Relaxed structures: Ibam SiS2(010) on P-43m Cu3NbS4(100)

2 cells of SiS2(010) on 2 of Cu3NbS4(100), with [10-1] along [011]; the film is strained by −1.4% and −2.4% in the plane and +2.8% along its normal. The learned potential PET-MAD placed the film on the substrate, for up to three pairs of terminations. DFT then relaxed up to 6 Å on each side of the interface, with the rest of the substrate held and the rest of the film rigid, and the same atoms of each slab alone.

The interface (24 Cu, 8 Nb, 64 S and 16 Si atoms), relaxed in r2SCAN+rVV10:
112
Lattice="5.4478 5.4478 0 -5.4478 5.4478 0 0 0 53.76" pbc="T T F"
Cu 2.723 2.729 6.971
S 1.376 1.378 8.131
S -1.334 4.114 8.134
S 1.337 6.786 8.132
S -1.372 9.522 8.13
Nb -2.721 2.725 9.315
Nb 2.727 2.726 9.499
Cu 0 2.785 9.463
Cu -2.665 5.447 9.461
Cu 2.659 5.452 9.462
Cu 0.005 8.108 9.465
S 4.041 6.854 10.714
S 1.407 9.488 10.715
S 1.392 4.055 10.819
S -1.394 6.839 10.82
Cu -2.723 2.725 12.112
Cu 2.723 2.725 12.185
S 1.389 1.389 13.537
S -1.389 4.059 13.537
S 4.058 4.059 13.537
S 1.389 6.837 13.537
Nb -2.724 2.724 14.871
Cu 0 2.724 14.871
Nb 2.724 2.724 14.871
Cu -2.724 5.448 14.871
Cu 2.724 5.448 14.871
Cu 0 8.172 14.871
S -1.389 1.389 16.206
S -4.059 4.059 16.206
S 1.389 4.059 16.206
S -1.389 6.837 16.206
Cu -2.724 2.724 17.595
Cu 2.724 2.724 17.595
S 1.389 1.389 18.985
S -1.389 4.059 18.985
S 4.058 4.059 18.985
S 1.389 6.837 18.985
Nb -2.724 2.724 20.319
Cu 0 2.724 20.319
Nb 2.724 2.724 20.319
Cu -2.724 5.448 20.319
Cu 2.724 5.448 20.319
Cu 0 8.172 20.319
S -1.389 1.389 21.654
S -4.059 4.059 21.654
S 1.389 4.059 21.654
S -1.389 6.837 21.654
Cu 2.722 8.17 23.009
Cu 2.722 2.722 23.081
S -1.393 4.062 24.368
S 1.389 6.827 24.366
S 4.034 4.04 24.47
S -4.039 6.848 24.469
Cu 0.001 2.782 25.714
Cu -2.666 5.447 25.738
Cu 2.659 5.441 25.736
Cu -0.007 8.104 25.714
Nb 2.721 8.168 25.69
Nb 2.721 2.72 25.869
S -1.384 1.395 27.042
S 1.377 9.49 27.043
S 1.32 4.105 27.06
S -1.327 6.783 27.061
Cu 2.717 8.163 28.365
S 3.889 4.101 29.686
S -3.905 6.777 29.684
S 1.471 6.829 29.848
S -1.486 4.048 29.852
Si 2.715 2.715 30.799
Si 2.737 5.416 30.875
Si -2.755 5.461 30.875
Si 2.715 8.162 31.004
S 1.549 4.053 31.985
S -1.569 6.824 31.987
S -3.909 4.114 32.069
S 3.89 6.763 32.071
S 1.149 1.35 34.611
S -1.17 4.073 34.611
S 1.149 6.797 34.611
S -1.17 9.521 34.611
Si -0.009 2.712 35.762
Si -0.011 5.436 35.762
Si 5.436 5.436 35.762
Si -0.008 8.16 35.762
S -1.168 1.351 36.913
S 1.146 4.076 36.916
S -1.168 6.799 36.913
S 1.146 9.523 36.916
S -1.575 4.074 39.489
S 3.873 4.074 39.489
S -3.894 6.797 39.489
S 1.554 6.797 39.489
Si 2.712 2.712 40.639
Si -2.732 5.436 40.64
Si 2.715 5.436 40.64
Si 2.712 8.16 40.639
S -3.892 4.075 41.791
S 1.556 4.075 41.791
S -1.578 6.8 41.794
S 3.87 6.8 41.794
S 1.141 1.35 44.433
S -1.165 4.072 44.436
S 1.141 6.797 44.433
S -1.165 9.519 44.436
Si -0.011 2.711 45.592
Si -0.011 5.435 45.59
Si -0.011 8.159 45.592
Si -0.011 10.883 45.59
S -1.155 1.348 46.759
S 1.133 4.074 46.757
S -1.155 6.796 46.759
S 1.133 9.522 46.757

The strained slab of Ibam SiS2(010) alone (32 S and 16 Si atoms), relaxed in r2SCAN+rVV10:
48
Lattice="5.4478 5.4478 0 -5.4478 5.4478 0 0 0 30.24" pbc="T T F"
S -1.591 4.07 6.563
S 3.856 4.069 6.562
S -3.878 6.792 6.56
S 1.57 6.792 6.559
Si -2.737 5.43 7.73
Si 2.711 5.43 7.729
Si -2.735 8.154 7.729
Si 2.713 8.153 7.728
S -3.89 4.067 8.884
S 1.558 4.067 8.885
S -1.583 6.792 8.888
S 3.865 6.792 8.887
S 1.146 1.345 11.533
S -1.173 4.068 11.533
S 1.146 6.792 11.533
S -1.173 9.516 11.533
Si -0.012 2.707 12.684
Si -0.014 5.431 12.683
Si -0.012 8.155 12.684
Si -0.015 10.878 12.683
S -1.171 1.346 13.835
S 1.143 4.071 13.838
S -1.171 6.794 13.835
S 1.143 9.518 13.838
S -1.578 4.069 16.411
S 3.87 4.069 16.411
S -3.897 6.792 16.41
S 1.551 6.792 16.41
Si -2.735 5.431 17.562
Si 2.712 5.431 17.562
Si -2.738 8.155 17.561
Si 2.709 8.155 17.561
S -3.895 4.07 18.713
S 1.553 4.07 18.713
S -1.581 6.795 18.716
S 3.867 6.795 18.716
S 1.138 1.345 21.355
S -1.168 4.066 21.358
S 1.138 6.792 21.355
S -1.168 9.514 21.358
Si -0.014 2.706 22.514
Si -0.015 5.43 22.512
Si -0.014 8.153 22.514
Si -0.015 10.877 22.512
S -1.158 1.343 23.681
S 1.13 4.069 23.679
S -1.158 6.791 23.681
S 1.13 9.517 23.679
